Relaxed crystal structures

Mg2(PO4)Cl (Pna21), relaxed in r2SCAN+rVV10:
{"group": "Pna2_1", "cell": {"a": 10.921, "b": 7.878, "c": 4.795}, "sites": [["Mg", "4a", 0.1207, 0.0975, 0], ["Mg", "4a", 0.1267, 0.664, 0.0075], ["P", "4a", 0.1674, 0.8798, 0.4507], ["O", "4a", 0.0425, 0.8775, 0.292], ["O", "4a", 0.1516, 0.8804, 0.7677], ["O", "4a", 0.2309, 0.041, 0.3445], ["O", "4a", 0.2342, 0.7208, 0.3452], ["Cl", "4a", 0.0635, 0.3779, 0.256]]}

Mg3(PO4)2 (P21/c), relaxed in r2SCAN+rVV10:
{"group": "P2_1/c", "cell": {"a": 5.082, "b": 8.169, "c": 8.815, "beta": 121.25}, "sites": [["Mg", "2a", 0, 0, 0], ["Mg", "4e", 0.0097, 0.143, 0.6076], ["P", "4e", 0.3399, 0.6956, 0.303], ["O", "4e", 0.1861, 0.6339, 0.7412], ["O", "4e", 0.1941, 0.5751, 0.1461], ["O", "4e", 0.2651, 0.6451, 0.4445], ["O", "4e", 0.3129, 0.1991, 0.1213]]}

MgCl2 (Im-3m), relaxed in r2SCAN+rVV10:
{"group": "Im-3m", "cell": {"a": 10.162}, "sites": [["Mg", "12e", 0.262, 0, 0], ["Cl", "24h", 0, 0.2352, 0.2352]]}

MgCl4 (R-3m), relaxed in r2SCAN+rVV10:
{"group": "R-3m", "cell": {"a": 3.665, "c": 33.006}, "sites": [["Mg", "3a", 0, 0, 0], ["Cl", "6c", 0, 0, 0.3742], ["Cl", "6c", 0, 0, 0.4698]]}
